Relaxed point defects in In2C3N6 (R-3c)

Each is one defect in a periodic cell, named by the atoms that it adds and removes. Nearby atoms may have rearranged, and its site needn't be the most stable one. Unless it was free, the lattice is the bulk crystal's, which may come from another functional.

C in place of one N atom (C19In12N35, charge -1), loosely relaxed in r2SCAN+rVV10:
66
Lattice="-3.0243 -1.7461 -9.6422 -9.073 -5.2383 0 -9.073 5.2383 0" pbc="T T T"
In -18.076 -3.493 -9.616
In -12.097 -3.487 -9.558
In -6.042 -3.483 -9.589
N -5.407 -1.689 -8.465
N -13.9 0.319 -8.454
N -10.877 -4.899 -8.39
N -13.937 -3.821 -8.415
N -7.89 -3.807 -8.415
N -17.539 -1.699 -8.382
N -11.452 -1.713 -8.411
N -7.934 0.211 -8.359
N -10.892 1.445 -8.43
C -5.126 -1.58 -7.278
C -13.952 0.023 -7.263
C -10.911 -5.211 -7.209
C -14.197 -3.648 -7.234
C -8.142 -3.633 -7.229
C -17.236 -1.586 -7.205
C -11.17 -1.595 -7.225
C -7.934 -0.037 -7.171
C -11.155 1.6 -7.246
N -14.488 -3.525 -6.051
N -4.876 -1.431 -6.088
N -13.949 -0.266 -6.079
N -11.454 1.709 -6.06
N -10.886 -5.522 -6.025
N -8.424 -3.51 -6.045
N -16.968 -1.43 -6.018
N -10.923 -1.433 -6.039
N -7.887 -0.293 -5.966
In -15.11 -1.753 -4.869
In -9.075 -1.749 -4.859
In -12.1 3.478 -4.923
In -6.058 -0.007 -4.751
In -18.127 -0.002 -4.733
In -12.107 -0.004 -4.744
N -13.307 -1.44 -3.683
N -9.71 -3.473 -3.591
N -7.229 -1.486 -3.572
N -16.289 -0.314 -3.577
N -10.243 -0.317 -3.582
N -4.192 -0.326 -3.647
N -6.723 1.747 -3.601
N -12.737 1.782 -3.595
N -10.277 3.769 -3.621
C -13.264 -1.721 -2.466
C -3.939 -0.184 -2.456
C -9.928 -3.378 -2.385
C -7.204 -1.737 -2.375
C -10.009 -0.159 -2.392
C -16.098 -0.107 -2.382
C -13.024 1.89 -2.41
C -6.993 1.866 -2.413
C -10.248 3.475 -2.434
N -3.651 -0.076 -1.276
N -10.131 -3.255 -1.188
C -13.281 -1.998 -1.217
N -7.228 -1.991 -1.177
N -15.901 0.045 -1.186
N -9.738 -0.035 -1.204
N -13.276 2.048 -1.222
N -7.235 2.034 -1.226
N -10.274 3.182 -1.247
In -12.13 -3.459 -0.145
In -6.055 -3.489 -0.06
In -9.058 1.751 -0.08

In in place of one N atom (C18In13N35, charge +2), loosely relaxed in r2SCAN+rVV10:
66
Lattice="-3.0243 -1.7461 -9.6422 -9.073 -5.2383 0 -9.073 5.2383 0" pbc="T T T"
In -12.05 -3.508 -9.592
In -6.076 -3.434 -9.556
In -9.251 1.809 -9.49
N -7.8 0.461 -8.61
N -5.388 -1.69 -8.461
N -10.891 -4.912 -8.413
N -13.929 -3.795 -8.42
N -7.916 -3.79 -8.441
N -11.469 -1.706 -8.447
N -14.04 0.154 -8.367
N -11.064 1.441 -8.415
N -17.607 -1.674 -8.344
C -7.849 0.069 -7.428
C -11.196 -1.596 -7.258
C -5.12 -1.593 -7.268
C -10.919 -5.228 -7.227
C -14.146 -3.658 -7.217
C -8.149 -3.652 -7.244
C -13.985 -0.088 -7.159
C -11.254 1.592 -7.212
C -17.335 -1.602 -7.148
N -7.84 -0.309 -6.272
N -8.412 -3.552 -6.054
N -4.884 -1.456 -6.077
N -10.949 -1.442 -6.067
N -10.889 -5.549 -6.048
N -14.42 -3.528 -6.031
N -17.051 -1.494 -5.967
N -13.91 -0.375 -5.966
N -11.46 1.704 -6.017
In -9.054 -1.749 -5.006
In -15.193 -1.808 -4.884
In -3.034 -1.748 -4.899
In -6.041 -0.025 -4.793
In -9.093 -5.235 -4.707
In -12.084 -0.026 -4.741
N -7.293 -1.437 -3.695
N -10.209 -0.296 -3.664
N -9.732 -3.443 -3.621
N -4.21 -0.356 -3.618
N -16.246 -0.329 -3.578
N -12.799 1.703 -3.609
N -6.698 1.738 -3.603
N -10.304 3.795 -3.55
N -13.197 -1.613 -3.291
C -7.262 -1.745 -2.509
C -9.973 -0.127 -2.479
C -10.007 -3.306 -2.442
C -15.953 -0.167 -2.406
C -3.973 -0.16 -2.436
C -13.06 1.881 -2.432
C -6.954 1.899 -2.417
C -10.288 3.479 -2.371
C -13.082 -2.117 -2.229
N -10.251 -3.112 -1.251
N -7.287 -2.05 -1.324
N -9.757 -0.008 -1.271
N -15.625 -0.033 -1.228
N -3.719 -0.012 -1.247
N -13.275 2.074 -1.233
N -7.19 2.103 -1.232
N -10.331 3.159 -1.183
In -12.077 -3.515 -0.186
In -6.1 -3.417 -0.088
In -9.064 1.751 -0.108
In -12.187 -0.035 -0.047

In in place of one N atom (C18In13N35, charge +4), relaxed in r2SCAN+rVV10:
66
Lattice="-3.0243 -1.7461 -9.6422 -9.073 -5.2383 0 -9.073 5.2383 0" pbc="T T T"
In -12.064 -3.533 -9.589
In -6.083 -3.493 -9.529
In -9.22 1.73 -9.501
N -14.144 -3.469 -8.597
N -17.104 -1.817 -8.557
N -7.781 0.361 -8.635
N -7.95 -3.865 -8.482
N -11.472 -1.719 -8.494
N -10.911 -4.985 -8.43
N -5.326 -1.789 -8.398
N -14.194 -0.083 -8.407
N -11.034 1.426 -8.411
C -7.836 0.015 -7.437
C -8.179 -3.687 -7.285
C -14.313 -3.473 -7.349
C -17.049 -1.635 -7.316
C -11.18 -1.587 -7.307
C -10.912 -5.264 -7.231
C -5.093 -1.64 -7.2
C -14.058 -0.247 -7.185
C -11.253 1.609 -7.216
N -7.835 -0.311 -6.265
N -14.501 -3.489 -6.159
N -8.424 -3.554 -6.096
N -16.998 -1.42 -6.129
N -10.919 -1.409 -6.122
N -10.865 -5.553 -6.045
N -4.875 -1.452 -6.017
N -13.904 -0.433 -5.983
N -11.494 1.746 -6.029
In -9.047 -1.748 -5.016
In -15.226 -1.756 -4.864
In -3.007 -1.719 -4.862
In -12.06 0.001 -4.811
In -6.049 -0.027 -4.805
In -9.109 -5.202 -4.715
N -7.323 -1.393 -3.679
N -9.748 -3.418 -3.607
N -16.296 -0.342 -3.562
N -10.219 -0.273 -3.614
N -4.206 -0.326 -3.615
N -12.791 1.722 -3.559
N -6.576 1.781 -3.625
N -10.278 3.803 -3.515
N -13.117 -1.326 -3.072
C -7.285 -1.722 -2.502
C -10.047 -3.292 -2.435
C -16.048 -0.194 -2.373
C -3.976 -0.174 -2.426
C -10.159 -0.102 -2.419
C -12.965 1.724 -2.366
C -6.898 1.9 -2.445
C -10.279 3.484 -2.335
C -13.015 -1.334 -1.898
N -7.302 -2.043 -1.316
N -7.186 2.049 -1.267
N -10.308 -3.096 -1.241
N -15.763 -0.075 -1.181
N -3.724 -0.074 -1.227
N -10.116 0.034 -1.175
N -13.122 1.715 -1.122
N -10.339 3.15 -1.147
In -6.125 -3.456 -0.138
In -12.112 -0.015 -0.058
In -2.934 1.573 -0.075
In -9.044 1.744 -0.129

In in place of one N atom (C18In13N35, charge -2), loosely relaxed in r2SCAN+rVV10:
66
Lattice="-3.0243 -1.7461 -9.6422 -9.073 -5.2383 0 -9.073 5.2383 0" pbc="T T T"
In -6.059 -3.481 -9.616
In -11.98 -3.43 -9.575
N -5.298 -1.733 -8.53
N -10.941 1.459 -8.485
N -10.805 -4.78 -8.352
N -7.838 -3.847 -8.438
N -11.383 -1.632 -8.425
N -8.366 -0.349 -8.392
N -13.907 0.327 -8.419
N -13.563 -3.686 -8.161
N -17.884 -1.615 -8.236
C -8.114 -3.641 -7.261
C -5.095 -1.628 -7.33
C -11.178 1.613 -7.303
C -10.9 -5.118 -7.188
C -11.151 -1.561 -7.232
C -8.144 -0.307 -7.209
C -13.952 0.014 -7.235
C -17.448 -1.545 -7.112
C -13.88 -3.568 -7.007
N -8.432 -3.503 -6.091
N -4.912 -1.476 -6.127
N -13.953 -0.308 -6.055
N -11.439 1.726 -6.102
N -10.928 -5.445 -6.007
N -10.949 -1.471 -6.024
N -7.93 -0.3 -5.974
N -17.059 -1.476 -5.943
N -14.312 -3.499 -5.847
In -3.05 -1.748 -4.989
In -15.194 -1.771 -4.867
In -9.064 -1.761 -4.864
In -12.09 0.01 -4.816
In -6.096 -0.01 -4.83
In -9.072 -5.221 -4.722
N -4.245 -0.393 -3.682
N -6.826 1.716 -3.657
N -12.761 1.752 -3.67
N -9.724 -3.456 -3.612
N -7.219 -1.481 -3.564
N -13.343 -1.418 -3.558
N -16.275 -0.297 -3.634
N -10.254 -0.281 -3.618
N -10.321 3.772 -3.618
C -3.944 -0.233 -2.506
C -7.098 1.809 -2.469
C -13.079 1.915 -2.498
C -9.803 -3.35 -2.381
C -7.142 -1.675 -2.36
C -13.11 -1.471 -2.383
C -9.95 -0.131 -2.445
C -16.136 0.005 -2.44
C -10.296 3.441 -2.445
N -3.606 -0.101 -1.345
N -9.634 -0.023 -1.268
N -16.03 0.217 -1.258
N -7.305 1.952 -1.278
N -13.343 2.112 -1.322
N -10.333 3.109 -1.266
N -9.924 -3.231 -1.181
N -7.102 -1.862 -1.15
In -12.455 -0.652 -0.268
In -12.136 -3.467 -0.177
In -6.071 -3.5 -0.052
In -9.076 1.768 -0.076
In -5.917 3.275 -0.013

In in place of one N atom (C18In13N35, charge -4), loosely relaxed in r2SCAN+rVV10:
66
Lattice="-3.0243 -1.7461 -9.6422 -9.073 -5.2383 0 -9.073 5.2383 0" pbc="T T T"
In -6.065 -3.477 -9.62
In -11.961 -3.382 -9.589
In -12.131 0.034 -9.618
N -11.007 1.627 -8.616
N -5.302 -1.741 -8.497
N -11.277 -1.635 -8.511
N -14.011 0.282 -8.504
N -10.809 -4.767 -8.359
N -7.873 -3.74 -8.402
N -8.434 -0.339 -8.375
N -17.773 -1.534 -8.203
N -13.507 -3.661 -8.144
C -14.337 -0.053 -7.35
C -11.122 1.895 -7.42
C -10.904 -1.783 -7.344
C -5.073 -1.631 -7.305
C -10.892 -5.027 -7.172
C -8.021 -3.658 -7.188
C -8.151 -0.323 -7.207
C -13.895 -3.552 -7.015
C -17.501 -1.587 -7.031
N -10.658 -1.911 -6.17
N -14.566 -0.32 -6.202
N -11.226 2.059 -6.219
N -4.87 -1.454 -6.109
N -10.937 -5.281 -5.976
N -8.191 -3.598 -5.981
N -7.874 -0.344 -5.986
N -14.4 -3.507 -5.886
N -17.273 -1.682 -5.819
In -2.996 -1.661 -4.972
In -12.106 -0.032 -5.015
In -15.301 -1.841 -4.852
In -8.961 -1.819 -4.843
In -6.074 -0.03 -4.823
In -9.073 -5.226 -4.703
N -4.194 -0.231 -3.705
N -6.946 1.613 -3.668
N -9.66 -3.474 -3.558
N -7.053 -1.615 -3.609
N -16.331 -0.372 -3.579
N -10.047 -0.374 -3.605
N -12.707 1.947 -3.607
N -10.339 3.862 -3.579
N -13.575 -1.701 -3.475
C -3.92 -0.145 -2.515
C -7.176 1.735 -2.471
C -13.058 2.045 -2.453
C -13.103 -1.692 -2.389
C -7.062 -1.724 -2.391
C -9.862 -0.175 -2.424
C -16.162 -0.001 -2.412
C -10.291 3.503 -2.415
C -9.773 -3.349 -2.335
N -3.601 -0.069 -1.344
N -7.357 1.915 -1.284
N -7.092 -1.845 -1.175
N -9.756 0 -1.203
N -16.029 0.277 -1.248
N -13.333 2.122 -1.248
N -10.302 3.157 -1.247
N -9.921 -3.211 -1.14
In -12.485 -0.587 -0.341
In -12.151 -3.448 -0.124
In -6.05 -3.456 -0.005
In -5.964 3.301 -0.021

In in place of one N atom (C18In13N35, charge +3, atomic moments summing to 0.7 μB), loosely relaxed in r2SCAN+rVV10:
66
Lattice="-3.0243 -1.7461 -9.6422 -9.073 -5.2383 0 -9.073 5.2383 0" pbc="T T T"
In -12.075 -3.525 -9.586
In -6.074 -3.42 -9.543
In -9.245 1.778 -9.502
N -14.109 -3.549 -8.561
N -7.833 0.402 -8.605
N -7.933 -3.805 -8.483
N -17.287 -1.719 -8.5
N -11.487 -1.721 -8.463
N -5.375 -1.675 -8.462
N -10.906 -4.952 -8.427
N -14.14 0.017 -8.376
N -11.054 1.444 -8.412
C -7.868 0.032 -7.419
C -8.163 -3.662 -7.282
C -14.273 -3.554 -7.321
C -17.184 -1.606 -7.262
C -11.199 -1.607 -7.274
C -5.104 -1.582 -7.268
C -10.915 -5.256 -7.235
C -14.025 -0.179 -7.155
C -11.252 1.588 -7.208
N -7.842 -0.326 -6.255
N -10.871 -5.567 -6.055
N -8.418 -3.561 -6.092
N -14.475 -3.533 -6.125
N -17.05 -1.465 -6.065
N -4.864 -1.458 -6.078
N -10.94 -1.449 -6.086
N -13.905 -0.416 -5.957
N -11.471 1.697 -6.014
In -9.047 -1.754 -5.007
In -15.233 -1.804 -4.885
In -12.085 3.484 -4.901
In -12.068 -0.035 -4.752
In -6.039 -0.047 -4.826
In -9.106 -5.229 -4.717
N -7.294 -1.419 -3.685
N -4.197 -0.356 -3.652
N -9.725 -3.438 -3.612
N -16.279 -0.355 -3.576
N -10.186 -0.278 -3.63
N -12.802 1.716 -3.589
N -6.571 1.74 -3.603
N -10.29 3.788 -3.53
N -13.067 -1.408 -3.028
C -7.265 -1.719 -2.499
C -3.98 -0.171 -2.466
C -9.998 -3.318 -2.429
C -16.02 -0.185 -2.394
C -10.067 -0.112 -2.435
C -13.008 1.786 -2.397
C -6.897 1.886 -2.43
C -10.287 3.479 -2.348
C -12.991 -1.763 -1.901
N -7.289 -2.014 -1.308
N -3.745 -0.031 -1.269
N -7.192 2.069 -1.256
N -10.247 -3.145 -1.235
N -15.73 -0.042 -1.207
N -9.983 0.013 -1.197
N -13.177 1.85 -1.163
N -10.342 3.157 -1.157
In -12.098 -3.533 -0.187
In -6.117 -3.428 -0.12
In -9.049 1.752 -0.109
In -12.116 0.045 -0.023

In in place of one N atom (C18In13N35, charge +1, atomic moments summing to 0.6 μB), loosely relaxed in r2SCAN+rVV10:
66
Lattice="-3.0243 -1.7461 -9.6422 -9.073 -5.2383 0 -9.073 5.2383 0" pbc="T T T"
In -12.038 -3.489 -9.575
In -6.048 -3.401 -9.54
In -9.257 1.8 -9.492
N -7.855 0.421 -8.6
N -11.431 -1.691 -8.461
N -5.398 -1.63 -8.486
N -10.874 -4.907 -8.414
N -7.908 -3.761 -8.441
N -13.904 -3.736 -8.409
N -14.05 0.151 -8.417
N -11.074 1.482 -8.401
N -17.582 -1.673 -8.333
C -7.874 0.043 -7.416
C -11.158 -1.606 -7.265
C -5.112 -1.556 -7.296
C -10.902 -5.23 -7.23
C -14.138 -3.632 -7.207
C -8.132 -3.646 -7.241
C -14.012 -0.095 -7.199
C -11.252 1.6 -7.19
C -17.301 -1.601 -7.139
N -7.833 -0.329 -6.257
N -10.871 -5.557 -6.054
N -10.923 -1.479 -6.072
N -4.866 -1.441 -6.103
N -8.385 -3.564 -6.048
N -14.433 -3.539 -6.022
N -17.021 -1.495 -5.955
N -13.941 -0.374 -6.01
N -11.45 1.687 -5.992
In -9.048 -1.756 -4.992
In -3.032 -1.745 -4.914
In -15.147 -1.818 -4.836
In -6.044 -0.029 -4.806
In -9.085 -5.242 -4.702
In -12.106 -0.072 -4.707
N -7.256 -1.476 -3.697
N -9.716 -3.452 -3.609
N -16.261 -0.312 -3.553
N -10.146 -0.301 -3.632
N -4.205 -0.338 -3.637
N -6.794 1.695 -3.601
N -12.806 1.764 -3.588
N -10.302 3.79 -3.559
N -13.319 -1.68 -3.374
C -7.234 -1.761 -2.505
C -3.969 -0.15 -2.453
C -9.974 -3.31 -2.425
C -15.967 -0.153 -2.383
C -9.935 -0.129 -2.448
C -13.056 1.94 -2.41
C -7.013 1.875 -2.411
C -10.28 3.49 -2.374
C -13.261 -2.249 -2.32
N -7.264 -2.048 -1.314
N -3.706 -0.005 -1.266
N -10.211 -3.116 -1.235
N -15.627 -0.024 -1.206
N -9.79 0.008 -1.223
N -13.249 2.082 -1.196
N -7.23 2.099 -1.223
N -10.314 3.188 -1.184
In -12.125 -3.431 -0.246
In -12.189 -0.125 -0.174
In -6.079 -3.421 -0.066
In -9.083 1.768 -0.064

In in place of one N atom (C18In13N35, charge -3, atomic moments summing to 0.7 μB), loosely relaxed in r2SCAN+rVV10:
66
Lattice="-3.0243 -1.7461 -9.6422 -9.073 -5.2383 0 -9.073 5.2383 0" pbc="T T T"
In -6.061 -3.48 -9.618
In -11.953 -3.408 -9.577
N -5.3 -1.738 -8.525
N -11.361 -1.613 -8.455
N -10.99 1.547 -8.532
N -7.846 -3.826 -8.428
N -8.402 -0.397 -8.375
N -13.948 0.336 -8.432
N -10.793 -4.773 -8.349
N -13.521 -3.715 -8.154
N -17.872 -1.587 -8.211
C -11.104 -1.589 -7.26
C -5.093 -1.632 -7.326
C -11.205 1.678 -7.338
C -10.896 -5.108 -7.185
C -8.1 -3.64 -7.245
C -8.158 -0.333 -7.198
C -14.044 0.016 -7.248
C -17.446 -1.535 -7.085
C -13.871 -3.58 -7.014
N -8.393 -3.516 -6.066
N -10.914 -1.522 -6.052
N -4.906 -1.475 -6.124
N -14.033 -0.292 -6.066
N -11.443 1.764 -6.133
N -10.935 -5.43 -6.003
N -7.932 -0.298 -5.964
N -14.338 -3.503 -5.868
N -17.073 -1.491 -5.908
In -3.037 -1.734 -4.984
In -15.186 -1.77 -4.858
In -9.063 -1.77 -4.859
In -12.092 0 -4.834
In -6.094 -0.009 -4.84
In -9.07 -5.224 -4.724
N -4.229 -0.363 -3.695
N -6.829 1.708 -3.656
N -9.727 -3.473 -3.601
N -7.18 -1.523 -3.589
N -13.358 -1.443 -3.574
N -16.276 -0.283 -3.614
N -10.211 -0.318 -3.607
N -12.722 1.809 -3.639
N -10.305 3.774 -3.642
C -3.935 -0.218 -2.515
C -7.11 1.787 -2.468
C -13.063 1.949 -2.475
C -10.293 3.451 -2.464
C -9.792 -3.36 -2.369
C -7.115 -1.696 -2.379
C -13.115 -1.547 -2.399
C -9.942 -0.153 -2.43
C -16.139 0.013 -2.42
N -3.604 -0.098 -1.35
N -7.325 1.912 -1.277
N -13.341 2.115 -1.29
N -10.339 3.128 -1.287
N -9.9 -3.231 -1.169
N -7.081 -1.869 -1.168
N -9.682 -0.027 -1.236
N -16.029 0.219 -1.237
In -12.473 -0.632 -0.304
In -12.138 -3.469 -0.171
In -9.108 1.781 -0.054
In -6.059 -3.494 -0.037
In -5.935 3.255 -0.001
